Relaxed structures from a DFT study of these cases:
- (cyclopentadienyl)tris(dimethylamido)hafnium adsorbed on AlN(0001), with NH2 on three in four of the top Al atoms and NH3 on the rest
- the reaction N-H* + HfCp(NMe2)3 → N-Hf(C5H5)(NMe2)2* + HNMe2 (HfCp(NMe2)3 = (cyclopentadienyl)tris(dimethylamido)hafnium) on AlN(0001), with NH2 on three in four of the top Al atoms and NH3 on the rest
- the reaction N-H* + HfCp(NMe2)3 → N-Hf(NMe2)3* + CpH (HfCp(NMe2)3 = (cyclopentadienyl)tris(dimethylamido)hafnium) on AlN(0001), with NH2 on three in four of the top Al atoms and NH3 on the rest

They can include metastable forms and reference structures, such as a clean host or a free molecule. Learned potentials proposed many of the starting structures, and made any amorphous part.

A slab (Al48C11H59HfN63), relaxed in r2SCAN+rVV10 with the first 57 atoms held:
182
Lattice="10.7517 0 0 -5.3759 9.3113 0 0 0 32.5" pbc="T T F"
H 1.787 0.009 6
H -0.886 1.552 6
H 1.786 3.095 6
H 7.163 3.113 6
H 4.49 4.656 6
H 1.787 6.216 6
H 7.163 6.199 6
H -0.885 7.759 6
H 1.787 9.303 6
N 7.169 0.002 7.022
N 4.48 1.552 7.023
N 9.854 1.552 7.022
N 1.793 3.106 7.022
N 7.169 3.103 7.022
N -0.896 4.656 7.023
N 4.478 4.656 7.022
N -3.583 6.209 7.023
N 1.793 6.206 7.022
N -0.897 7.76 7.023
N 4.48 7.759 7.023
N -3.583 9.31 7.023
Al 3.621 0.063 7.587
Al 0.896 1.552 7.617
Al 6.199 1.552 7.587
Al 3.62 3.04 7.587
Al -1.755 3.167 7.587
Al 0.823 4.656 7.587
Al 6.272 4.656 7.617
Al -1.755 6.144 7.587
Al 3.62 6.271 7.587
Al 0.896 7.76 7.617
Al 6.199 7.759 7.587
Al 3.621 9.248 7.587
N 3.584 0 9.482
N 8.96 0 9.482
N 0.896 1.552 9.482
N 6.272 1.552 9.482
N -1.792 3.104 9.482
N 3.584 3.104 9.482
N 0.896 4.656 9.482
N 6.272 4.656 9.482
N -1.792 6.208 9.482
N 3.584 6.208 9.482
N -4.48 7.759 9.482
N 0.896 7.759 9.482
Al 1.792 0 10.07
Al 7.168 0 10.07
Al -0.896 1.552 10.07
Al 4.48 1.552 10.07
Al 1.792 3.104 10.07
Al 7.168 3.104 10.07
Al -0.896 4.656 10.07
Al 4.48 4.656 10.07
Al -3.584 6.208 10.07
Al 1.792 6.208 10.07
Al -0.896 7.759 10.07
Al 4.48 7.759 10.07
N 1.791 0.007 11.945
N 4.484 4.652 11.95
N 1.793 6.213 11.95
N 7.163 6.203 11.946
N -0.889 7.757 11.946
N -0.893 1.549 11.952
N 4.482 1.553 11.957
N 1.786 3.103 11.95
N 7.169 3.108 11.952
N -0.895 4.654 11.958
N 4.478 7.76 11.958
N 1.788 9.31 11.952
Al 8.953 0.004 12.568
Al 0.895 1.553 12.581
Al 6.279 1.555 12.569
Al 3.576 3.106 12.563
Al 8.96 3.097 12.568
Al 0.903 4.662 12.565
Al 6.271 4.654 12.582
Al -1.797 6.212 12.553
Al 3.585 6.199 12.564
Al -4.474 7.763 12.553
Al 0.898 7.759 12.585
Al -1.792 9.304 12.552
N 3.565 3.099 14.446
N 0.903 4.675 14.449
N -1.803 6.213 14.429
N 3.597 6.191 14.446
N -4.471 7.768 14.428
N -1.79 9.3 14.427
N 0.895 1.553 14.459
N 6.275 1.564 14.454
N -1.783 3.097 14.454
N 6.271 4.655 14.462
N 0.899 7.758 14.465
N 3.572 9.308 14.454
Al 4.473 1.545 14.968
Al -0.897 4.666 14.969
Al 4.487 7.755 14.966
Al 1.801 0.005 15.062
Al 7.155 0.004 15.095
Al 9.859 1.539 15.091
Al 1.769 3.11 15.077
Al 7.179 3.113 15.092
Al 4.483 4.632 15.079
Al 1.815 6.221 15.09
Al 7.16 6.216 15.061
Al -0.896 7.752 15.065
N 1.875 0.104 16.923
N 7.004 0.068 16.94
N 9.89 1.389 16.936
N 4.412 1.497 16.901
N 1.584 3.172 16.916
N 7.293 3.224 16.937
N 4.54 4.453 16.924
N -0.925 4.752 16.902
N 7.058 6.224 16.926
N 1.919 6.375 16.927
N -0.86 7.66 16.929
N 4.571 7.745 16.893
H 1.025 0.571 17.234
H 5.204 0.934 17.232
H 3.512 1.049 17.176
H 4.49 2.465 17.236
H -1.814 4.354 17.228
H 7.116 5.243 17.205
H -0.86 5.754 17.178
H 5.405 7.197 17.183
H -0.044 8.188 17.239
H 4.674 8.719 17.204
H -0.138 4.202 17.258
H 3.708 7.348 17.275
H 7.17 0.942 17.418
H 9.054 1.11 17.429
H 7.962 2.656 17.436
H 1.812 4.042 17.378
H 3.667 4.31 17.413
H 1.08 6.6 17.444
H -2.896 6.654 17.382
H -1.633 8.126 17.39
H -3.528 8.522 17.401
H -0.353 2.083 17.468
H 1.895 2.405 17.497
H 6.442 3.317 17.477
H 5.087 5.119 17.453
H 2.501 5.801 17.52
H 1.985 8.605 17.485
H 5.396 9.135 19.189
H 6.347 5.433 19.269
H 0.393 5.835 19.336
H 4.65 3.376 19.515
H 1.023 3.603 19.488
H 6.25 7.659 19.649
H 8.424 0.082 19.735
C 5.564 8.426 20.01
H 1.325 7.121 20.096
C 5.97 5.027 20.198
C 0.981 6.093 20.229
C 5.08 3.938 20.331
H 2.432 3.094 20.429
C 1.611 3.811 20.394
N 2.096 5.176 20.411
N 4.315 7.856 20.479
C 3.356 8.932 20.687
H -4.68 8.993 20.809
H 0.289 6.073 21.085
H 0.947 3.604 21.25
Hf 3.825 5.984 21.187
H 2.461 8.576 21.201
H 9.165 0.42 21.307
C 6.272 5.504 21.498
C 4.824 3.745 21.709
H 6.916 6.339 21.733
H 4.17 3.001 22.14
C 5.566 4.711 22.432
N 3.043 6.567 22.983
H 1.491 5.159 23.064
H 4.517 8.033 23.278
H 5.578 4.828 23.506
C 2.017 5.858 23.716
C 3.74 7.505 23.837
H 1.275 6.553 24.137
H 3.053 8.259 24.248
H 2.433 5.286 24.562
H 4.22 7.007 24.696

A slab (Al48C11H59HfN63), relaxed in r2SCAN+rVV10 with the first 57 atoms held:
182
Lattice="10.7517 0 0 -5.3759 9.3113 0 0 0 32.5" pbc="T T F"
H 1.787 0.009 6
H -0.886 1.552 6
H 1.786 3.095 6
H 7.163 3.113 6
H 4.49 4.656 6
H 1.787 6.216 6
H 7.163 6.199 6
H -0.885 7.759 6
H 1.787 9.303 6
N 7.169 0.002 7.022
N 4.48 1.552 7.023
N 9.854 1.552 7.022
N 1.793 3.106 7.022
N 7.169 3.103 7.022
N -0.896 4.656 7.023
N 4.478 4.656 7.022
N -3.583 6.209 7.023
N 1.793 6.206 7.022
N -0.897 7.76 7.023
N 4.48 7.759 7.023
N -3.583 9.31 7.023
Al 3.621 0.063 7.587
Al 0.896 1.552 7.617
Al 6.199 1.552 7.587
Al 3.62 3.04 7.587
Al -1.755 3.167 7.587
Al 0.823 4.656 7.587
Al 6.272 4.656 7.617
Al -1.755 6.144 7.587
Al 3.62 6.271 7.587
Al 0.896 7.76 7.617
Al 6.199 7.759 7.587
Al 3.621 9.248 7.587
N 3.584 0 9.482
N 8.96 0 9.482
N 0.896 1.552 9.482
N 6.272 1.552 9.482
N -1.792 3.104 9.482
N 3.584 3.104 9.482
N 0.896 4.656 9.482
N 6.272 4.656 9.482
N -1.792 6.208 9.482
N 3.584 6.208 9.482
N -4.48 7.759 9.482
N 0.896 7.759 9.482
Al 1.792 0 10.07
Al 7.168 0 10.07
Al -0.896 1.552 10.07
Al 4.48 1.552 10.07
Al 1.792 3.104 10.07
Al 7.168 3.104 10.07
Al -0.896 4.656 10.07
Al 4.48 4.656 10.07
Al -3.584 6.208 10.07
Al 1.792 6.208 10.07
Al -0.896 7.759 10.07
Al 4.48 7.759 10.07
N 1.791 0.007 11.945
N 7.162 6.203 11.945
N -0.888 7.757 11.945
N -0.893 1.549 11.952
N 4.481 1.554 11.958
N 1.787 3.104 11.951
N 7.169 3.108 11.952
N -0.894 4.654 11.957
N 4.483 4.652 11.951
N 1.794 6.212 11.952
N 4.477 7.758 11.958
N 1.788 9.31 11.952
Al -1.797 6.211 12.55
Al 8.954 0.003 12.566
Al 0.895 1.554 12.582
Al 6.278 1.556 12.566
Al 3.576 3.107 12.568
Al 8.961 3.097 12.567
Al 0.903 4.662 12.569
Al 6.27 4.654 12.581
Al 3.585 6.198 12.569
Al -4.474 7.763 12.551
Al 0.899 7.759 12.584
Al -1.792 9.304 12.551
N -1.804 6.211 14.422
N -4.471 7.77 14.425
N -1.79 9.299 14.425
N 0.896 1.554 14.46
N 6.276 1.564 14.451
N -1.783 3.095 14.452
N 3.566 3.1 14.453
N 0.902 4.675 14.455
N 6.271 4.655 14.46
N 3.597 6.192 14.456
N 0.898 7.759 14.463
N 3.572 9.306 14.45
Al 4.475 1.544 14.968
Al -0.9 4.665 14.972
Al 4.489 7.757 14.971
Al 1.801 0.005 15.06
Al 7.156 0.005 15.089
Al 9.859 1.536 15.087
Al 1.769 3.11 15.087
Al 7.179 3.114 15.085
Al 4.487 4.631 15.09
Al 1.809 6.224 15.093
Al 7.162 6.216 15.054
Al -0.9 7.749 15.059
N 7.011 0.042 16.934
N 1.882 0.101 16.92
N 9.893 1.373 16.929
N 4.42 1.454 16.898
N 1.587 3.16 16.929
N 7.297 3.215 16.934
N 4.538 4.435 16.932
N -0.937 4.751 16.901
N 7.046 6.227 16.913
N 1.957 6.352 16.938
N -0.837 7.62 16.913
N 4.591 7.745 16.903
H 1.027 0.548 17.249
H 5.205 0.868 17.209
H 3.512 1.009 17.158
H -1.83 4.364 17.227
H 7.054 5.251 17.207
H -0.86 5.756 17.174
H 5.43 7.182 17.166
H -0.006 8.12 17.222
H 4.703 8.718 17.213
H 4.509 2.4 17.279
H -0.163 4.196 17.274
H 3.726 7.349 17.28
H 7.186 0.892 17.448
H 9.062 1.09 17.427
H 7.958 2.61 17.4
H 6.425 3.252 17.448
H 1.789 4.027 17.405
H 3.686 4.167 17.404
H 2.619 5.739 17.394
H -2.912 6.631 17.396
H -1.589 8.037 17.447
H -3.48 8.518 17.396
H 1.978 8.552 17.449
H -0.352 2.071 17.458
H 1.891 2.387 17.506
H 5.053 5.072 17.525
H 1.139 6.451 17.526
H -0.021 3.176 19.218
H 7.185 4.458 19.237
H 3.399 0.166 19.336
H 0.257 8.571 19.312
H 6.526 7.023 19.526
H -1.737 3.252 19.648
C -0.726 3.313 20.052
H 1.568 4.695 20.22
C 7.016 4.96 20.178
C 6.664 6.319 20.334
C 0.102 8.162 20.32
H 0.701 7.251 20.394
C -2.078 9.1 20.365
N -1.304 7.897 20.575
H -3.139 8.932 20.552
H -0.575 2.453 20.727
N -0.491 4.57 20.729
H 3.632 0.599 21.035
H 0.511 8.893 21.036
C 0.913 4.641 21.106
Hf -1.761 6.068 21.366
C 7.121 4.384 21.469
H 7.388 3.36 21.687
H 1.215 3.747 21.674
H 1.114 5.51 21.733
C 6.559 6.588 21.719
H 6.321 7.542 22.169
C 6.837 5.389 22.422
N -0.957 6.373 23.218
H -0.844 8.463 23.198
H 6.843 5.27 23.495
H -0.957 4.306 23.599
C -0.738 7.631 23.896
C -0.798 5.254 24.122
H 0.271 7.677 24.335
H 0.215 5.226 24.553
H -1.451 7.786 24.722
H -1.506 5.296 24.966

A slab (Al48C11H59HfN63), relaxed in r2SCAN+rVV10 with the first 57 atoms held:
182
Lattice="10.7517 0 0 -5.3759 9.3113 0 0 0 32.5" pbc="T T F"
H 1.787 0.009 6
H -0.886 1.552 6
H 1.786 3.095 6
H 7.163 3.113 6
H 4.49 4.656 6
H 1.787 6.216 6
H 7.163 6.199 6
H -0.885 7.759 6
H 1.787 9.303 6
N 7.169 0.002 7.022
N 4.48 1.552 7.023
N 9.854 1.552 7.022
N 1.793 3.106 7.022
N 7.169 3.103 7.022
N -0.896 4.656 7.023
N 4.478 4.656 7.022
N -3.583 6.209 7.023
N 1.793 6.206 7.022
N -0.897 7.76 7.023
N 4.48 7.759 7.023
N -3.583 9.31 7.023
Al 3.621 0.063 7.587
Al 0.896 1.552 7.617
Al 6.199 1.552 7.587
Al 3.62 3.04 7.587
Al -1.755 3.167 7.587
Al 0.823 4.656 7.587
Al 6.272 4.656 7.617
Al -1.755 6.144 7.587
Al 3.62 6.271 7.587
Al 0.896 7.76 7.617
Al 6.199 7.759 7.587
Al 3.621 9.248 7.587
N 3.584 0 9.482
N 8.96 0 9.482
N 0.896 1.552 9.482
N 6.272 1.552 9.482
N -1.792 3.104 9.482
N 3.584 3.104 9.482
N 0.896 4.656 9.482
N 6.272 4.656 9.482
N -1.792 6.208 9.482
N 3.584 6.208 9.482
N -4.48 7.759 9.482
N 0.896 7.759 9.482
Al 1.792 0 10.07
Al 7.168 0 10.07
Al -0.896 1.552 10.07
Al 4.48 1.552 10.07
Al 1.792 3.104 10.07
Al 7.168 3.104 10.07
Al -0.896 4.656 10.07
Al 4.48 4.656 10.07
Al -3.584 6.208 10.07
Al 1.792 6.208 10.07
Al -0.896 7.759 10.07
Al 4.48 7.759 10.07
N 1.79 0.007 11.945
N 7.163 6.203 11.946
N -0.889 7.756 11.946
N -0.892 1.55 11.952
N 4.481 1.554 11.958
N 1.786 3.103 11.95
N 7.169 3.109 11.951
N -0.894 4.655 11.958
N 4.484 4.652 11.951
N 1.793 6.212 11.952
N 4.478 7.759 11.958
N 1.787 9.309 11.95
Al 8.952 0.003 12.564
Al 0.897 1.555 12.583
Al 6.279 1.556 12.566
Al 3.575 3.108 12.565
Al 8.96 3.098 12.566
Al 0.903 4.661 12.569
Al 6.271 4.655 12.583
Al -1.798 6.212 12.555
Al 3.585 6.198 12.566
Al -4.473 7.763 12.552
Al 0.898 7.759 12.584
Al -1.793 9.303 12.551
N -1.783 3.098 14.449
N 3.563 3.1 14.449
N -1.805 6.213 14.431
N -4.469 7.769 14.427
N -1.791 9.297 14.425
N 3.57 9.308 14.446
N 0.898 1.555 14.462
N 6.277 1.564 14.45
N 0.903 4.673 14.455
N 6.271 4.655 14.462
N 3.597 6.193 14.45
N 0.898 7.759 14.464
Al 4.474 1.544 14.958
Al -0.898 4.665 14.972
Al 4.489 7.76 14.962
Al 1.801 0.004 15.064
Al 7.155 0.005 15.093
Al 9.857 1.538 15.077
Al 1.77 3.111 15.096
Al 7.18 3.113 15.089
Al 4.485 4.631 15.082
Al 1.811 6.223 15.087
Al 7.158 6.214 15.067
Al -0.897 7.751 15.066
N 1.877 0.09 16.929
N 7.006 0.061 16.937
N 9.894 1.389 16.917
N 4.406 1.48 16.883
N 1.591 3.16 16.939
N 7.291 3.226 16.934
N 4.53 4.441 16.928
N -0.944 4.758 16.903
N 7.033 6.236 16.93
N 1.934 6.37 16.929
N -0.858 7.651 16.929
N 4.564 7.759 16.89
H 3.503 1.031 17.148
H 1.031 0.564 17.242
H 5.194 0.913 17.22
H 4.48 2.439 17.234
H -1.843 4.366 17.213
H 7.055 5.268 17.247
H -0.878 5.762 17.177
H 5.394 7.201 17.18
H 3.685 7.361 17.238
H -0.039 8.17 17.244
H 4.664 8.735 17.201
H -0.171 4.207 17.283
H 7.16 0.928 17.431
H 9.059 1.141 17.426
H -0.325 2.085 17.423
H 7.936 2.641 17.442
H 6.425 3.325 17.449
H 1.752 4.018 17.446
H 3.653 4.236 17.387
H 2.524 5.733 17.444
H -2.93 6.661 17.404
H -1.631 8.113 17.394
H -3.546 8.5 17.391
H 1.85 2.388 17.539
H 5.028 5.128 17.48
H 1.095 6.532 17.472
H 1.971 8.592 17.484
H 3.569 6.602 19.239
H -0.036 0.759 19.336
H -0.933 2.968 19.28
H 4.854 3.125 19.267
H 3.364 0.897 19.45
H 4.599 5.284 19.816
H 1.216 6.706 19.894
C 3.804 5.97 20.107
C 4.548 2.636 20.181
C 0.385 0.97 20.329
C 3.769 1.462 20.278
C -0.479 3.18 20.259
H -0.251 4.248 20.281
H 1.265 0.341 20.458
N 0.709 2.374 20.483
N 2.628 5.267 20.578
C 1.574 6.242 20.826
H 4.204 6.645 20.881
H -1.253 2.986 21.019
H -0.368 0.653 21.069
Hf 2.344 3.336 21.256
H 0.721 5.787 21.335
C 4.833 3.084 21.496
H 1.937 7.056 21.472
C 3.567 1.185 21.651
H 5.399 3.966 21.757
H 2.999 0.362 22.06
C 4.23 2.185 22.405
H 0.053 2.316 23.121
N 1.537 3.794 23.077
H 2.926 5.337 23.397
H 4.258 2.254 23.482
C 0.543 3.025 23.792
C 2.179 4.757 23.947
H -0.231 3.677 24.224
H 1.45 5.467 24.366
H 0.981 2.455 24.627
H 2.685 4.275 24.799

A slab (Al48C11H59HfN63), relaxed in r2SCAN+rVV10 with the first 57 atoms held:
182
Lattice="10.7517 0 0 -5.3759 9.3113 0 0 0 32.5" pbc="T T F"
H 1.787 0.009 6
H -0.886 1.552 6
H 1.786 3.095 6
H 7.163 3.113 6
H 4.49 4.656 6
H 1.787 6.216 6
H 7.163 6.199 6
H -0.885 7.759 6
H 1.787 9.303 6
N 7.169 0.002 7.022
N 4.48 1.552 7.023
N 9.854 1.552 7.022
N 1.793 3.106 7.022
N 7.169 3.103 7.022
N -0.896 4.656 7.023
N 4.478 4.656 7.022
N -3.583 6.209 7.023
N 1.793 6.206 7.022
N -0.897 7.76 7.023
N 4.48 7.759 7.023
N -3.583 9.31 7.023
Al 3.621 0.063 7.587
Al 0.896 1.552 7.617
Al 6.199 1.552 7.587
Al 3.62 3.04 7.587
Al -1.755 3.167 7.587
Al 0.823 4.656 7.587
Al 6.272 4.656 7.617
Al -1.755 6.144 7.587
Al 3.62 6.271 7.587
Al 0.896 7.76 7.617
Al 6.199 7.759 7.587
Al 3.621 9.248 7.587
N 3.584 0 9.482
N 8.96 0 9.482
N 0.896 1.552 9.482
N 6.272 1.552 9.482
N -1.792 3.104 9.482
N 3.584 3.104 9.482
N 0.896 4.656 9.482
N 6.272 4.656 9.482
N -1.792 6.208 9.482
N 3.584 6.208 9.482
N -4.48 7.759 9.482
N 0.896 7.759 9.482
Al 1.792 0 10.07
Al 7.168 0 10.07
Al -0.896 1.552 10.07
Al 4.48 1.552 10.07
Al 1.792 3.104 10.07
Al 7.168 3.104 10.07
Al -0.896 4.656 10.07
Al 4.48 4.656 10.07
Al -3.584 6.208 10.07
Al 1.792 6.208 10.07
Al -0.896 7.759 10.07
Al 4.48 7.759 10.07
N 1.791 0.007 11.944
N 1.794 6.213 11.95
N 7.162 6.203 11.945
N -0.889 7.757 11.946
N 7.163 0 11.951
N -0.893 1.55 11.951
N 4.481 1.554 11.958
N 1.788 3.103 11.951
N 7.168 3.108 11.953
N -0.894 4.654 11.958
N 4.484 4.651 11.951
N 4.478 7.759 11.958
Al 8.953 0.004 12.565
Al 0.896 1.553 12.581
Al 6.278 1.556 12.571
Al 3.577 3.107 12.567
Al 8.96 3.097 12.567
Al 0.904 4.662 12.566
Al 6.271 4.654 12.584
Al -1.798 6.211 12.551
Al 3.585 6.198 12.565
Al -4.472 7.763 12.552
Al 0.899 7.76 12.582
Al -1.793 9.306 12.552
N -1.806 6.212 14.425
N 3.596 6.191 14.449
N -4.468 7.768 14.426
N -1.791 9.302 14.426
N 3.572 9.309 14.448
N 0.896 1.553 14.459
N 6.275 1.564 14.458
N -1.783 3.096 14.452
N 3.567 3.1 14.452
N 0.903 4.676 14.451
N 6.272 4.656 14.465
N 0.899 7.76 14.461
Al 4.473 1.545 14.977
Al -0.898 4.665 14.966
Al 4.488 7.757 14.957
Al 1.801 0.004 15.067
Al 7.156 0.004 15.092
Al 9.861 1.538 15.085
Al 1.77 3.109 15.082
Al 7.18 3.114 15.094
Al 4.486 4.633 15.087
Al 1.81 6.225 15.089
Al 7.16 6.216 15.065
Al -0.9 7.752 15.053
N 1.88 0.123 16.922
N 7.018 0.059 16.939
N 9.886 1.377 16.932
N 4.408 1.475 16.91
N 1.587 3.176 16.919
N 7.291 3.23 16.94
N 4.536 4.45 16.931
N -0.934 4.754 16.896
N 7.046 6.238 16.931
N 1.954 6.365 16.93
N -0.833 7.643 16.907
N 4.593 7.761 16.881
H 5.434 7.208 17.15
H 5.183 0.889 17.237
H 3.494 1.039 17.175
H -1.83 4.368 17.218
H 7.088 5.269 17.246
H -0.856 5.76 17.16
H 0.006 8.148 17.194
H 4.704 8.743 17.17
H 1.034 0.575 17.262
H 4.503 2.425 17.28
H -0.154 4.196 17.257
H 3.732 7.372 17.272
H 7.142 0.933 17.427
H 9.02 1.13 17.389
H 1.788 4.056 17.373
H 3.677 4.201 17.402
H 2.612 5.77 17.415
H -2.923 6.683 17.397
H -1.575 8.087 17.434
H -0.371 2.082 17.464
H 1.874 2.417 17.523
H 7.941 2.652 17.452
H 6.427 3.334 17.457
H 5.046 5.108 17.506
H 1.14 6.502 17.514
H -3.441 8.574 17.453
H 2.003 8.601 17.487
H 0.555 3.384 19.29
H -1.007 6.712 19.296
H 6.111 7.013 19.297
H -0.088 8.855 19.279
H 4.66 9.27 19.292
H 3.006 3.38 19.648
H -0.43 2.095 19.986
H 4.585 0.857 20.223
C 0.413 2.756 20.181
H -2.505 6.343 20.16
C -1.584 6.925 20.206
C 5.773 7.555 20.171
C 5.009 8.743 20.169
C -0.614 9.089 20.215
N -1.858 8.344 20.33
N 1.615 2.013 20.503
C 2.726 2.943 20.621
H 3.609 2.46 21.043
H 0.132 3.435 21.004
H 0.077 8.86 21.042
Hf 1.912 0.06 21.108
H -0.99 6.552 21.057
H 2.471 3.782 21.287
C 6.061 7.228 21.519
C 4.823 9.15 21.514
H 9.67 0.72 21.846
H 6.643 6.384 21.861
C 5.47 8.211 22.349
N 2.774 0.5 22.91
H -1.329 8.144 22.964
H 1.592 2.202 23.241
H 5.518 8.244 23.427
C -1.732 8.908 23.632
C 2.247 1.522 23.79
H 4.491 0.134 24.084
H 3.056 2.119 24.237
H -2.258 8.395 24.455
H 1.668 1.093 24.625

A slab (Al48C11H59HfN63), relaxed in r2SCAN+rVV10 with the first 57 atoms held:
182
Lattice="10.7517 0 0 -5.3759 9.3113 0 0 0 32.5" pbc="T T F"
H 1.787 0.009 6
H -0.886 1.552 6
H 1.786 3.095 6
H 7.163 3.113 6
H 4.49 4.656 6
H 1.787 6.216 6
H 7.163 6.199 6
H -0.885 7.759 6
H 1.787 9.303 6
N 7.169 0.002 7.022
N 4.48 1.552 7.023
N 9.854 1.552 7.022
N 1.793 3.106 7.022
N 7.169 3.103 7.022
N -0.896 4.656 7.023
N 4.478 4.656 7.022
N -3.583 6.209 7.023
N 1.793 6.206 7.022
N -0.897 7.76 7.023
N 4.48 7.759 7.023
N -3.583 9.31 7.023
Al 3.621 0.063 7.587
Al 0.896 1.552 7.617
Al 6.199 1.552 7.587
Al 3.62 3.04 7.587
Al -1.755 3.167 7.587
Al 0.823 4.656 7.587
Al 6.272 4.656 7.617
Al -1.755 6.144 7.587
Al 3.62 6.271 7.587
Al 0.896 7.76 7.617
Al 6.199 7.759 7.587
Al 3.621 9.248 7.587
N 3.584 0 9.482
N 8.96 0 9.482
N 0.896 1.552 9.482
N 6.272 1.552 9.482
N -1.792 3.104 9.482
N 3.584 3.104 9.482
N 0.896 4.656 9.482
N 6.272 4.656 9.482
N -1.792 6.208 9.482
N 3.584 6.208 9.482
N -4.48 7.759 9.482
N 0.896 7.759 9.482
Al 1.792 0 10.07
Al 7.168 0 10.07
Al -0.896 1.552 10.07
Al 4.48 1.552 10.07
Al 1.792 3.104 10.07
Al 7.168 3.104 10.07
Al -0.896 4.656 10.07
Al 4.48 4.656 10.07
Al -3.584 6.208 10.07
Al 1.792 6.208 10.07
Al -0.896 7.759 10.07
Al 4.48 7.759 10.07
N 1.79 0.007 11.945
N 7.162 6.203 11.946
N -0.889 7.757 11.946
N -0.893 1.549 11.952
N 4.481 1.554 11.958
N 1.787 3.104 11.95
N 7.169 3.108 11.951
N -0.894 4.654 11.958
N 4.483 4.652 11.951
N 1.794 6.213 11.952
N 4.477 7.759 11.958
N 1.788 9.309 11.952
Al -1.793 9.304 12.549
Al 8.953 0.003 12.567
Al 0.896 1.555 12.582
Al 6.279 1.555 12.567
Al 3.575 3.108 12.566
Al 8.96 3.098 12.567
Al 0.903 4.661 12.568
Al 6.271 4.654 12.581
Al -1.798 6.211 12.553
Al 3.585 6.199 12.568
Al -4.475 7.763 12.552
Al 0.898 7.759 12.584
N -1.804 6.211 14.428
N -4.472 7.768 14.427
N -1.791 9.298 14.423
N 0.898 1.555 14.46
N 6.276 1.563 14.451
N -1.784 3.097 14.451
N 3.564 3.1 14.451
N 0.902 4.675 14.453
N 6.271 4.654 14.459
N 3.597 6.194 14.453
N 0.898 7.759 14.464
N 3.572 9.307 14.452
Al 4.473 1.543 14.962
Al -0.898 4.663 14.972
Al 4.488 7.758 14.973
Al 1.802 0.004 15.059
Al 7.155 0.005 15.093
Al 9.86 1.54 15.082
Al 1.768 3.113 15.092
Al 7.178 3.113 15.089
Al 4.487 4.632 15.082
Al 1.809 6.223 15.09
Al 7.158 6.213 15.06
Al -0.899 7.75 15.059
N 7.007 0.05 16.938
N 1.858 0.1 16.924
N 9.884 1.385 16.925
N 4.427 1.465 16.889
N 1.582 3.147 16.932
N 7.299 3.216 16.934
N 4.526 4.431 16.923
N -0.947 4.755 16.901
N 7.03 6.233 16.921
N 1.941 6.358 16.934
N -0.867 7.648 16.92
N 4.571 7.736 16.907
H 0.984 0.556 17.191
H 5.213 0.882 17.202
H 3.525 1.037 17.177
H 4.529 2.42 17.247
H -1.846 4.362 17.211
H 7.049 5.265 17.241
H -0.892 5.762 17.166
H 5.408 7.174 17.177
H -0.039 8.148 17.242
H 4.676 8.701 17.237
H -0.178 4.216 17.304
H 3.699 7.333 17.267
H 7.174 0.91 17.439
H 9.052 1.071 17.401
H 7.969 2.63 17.411
H 3.652 4.178 17.365
H 2.558 5.718 17.414
H -2.939 6.664 17.398
H -1.633 8.12 17.388
H -3.557 8.515 17.395
H -0.39 2.096 17.464
H 1.863 2.354 17.493
H 6.449 3.302 17.477
H 1.758 3.989 17.463
H 5.018 5.085 17.517
H 1.111 6.485 17.499
H 1.968 8.569 17.471
H 3.802 2.951 19.199
H -0.394 6.499 19.242
H 0.598 0.887 19.306
H -2.447 5.261 19.305
H 8.912 1.956 19.602
H 2.68 1.664 19.656
C 3.249 2.511 20.04
H 3.567 5.178 20.099
C 0.114 1.108 20.245
C -0.13 6.118 20.239
C -2.185 4.932 20.321
H 0.96 6.051 20.289
C 9.575 1.66 20.401
H 8.072 3.977 20.501
N -0.755 4.831 20.503
H 4.008 2.123 20.74
N 2.398 3.497 20.673
C 3.201 4.665 21.004
H -2.624 5.67 21.011
H -0.451 6.88 20.969
Hf 0.447 3.401 21.335
C 0.659 0.901 21.537
H 4.09 4.382 21.59
H 2.633 5.383 21.598
H 1.639 0.502 21.755
C 9.32 1.799 21.785
H 8.425 2.209 22.232
C -0.298 1.324 22.489
N 0.703 4.305 23.148
H -0.947 5.593 23.106
H -0.182 1.302 23.562
H 2.395 3.126 23.55
C -0.189 5.234 23.804
C 1.72 3.822 24.057
H 0.358 6.106 24.193
H 2.333 4.648 24.449
H -0.707 4.774 24.661
H 1.288 3.301 24.927
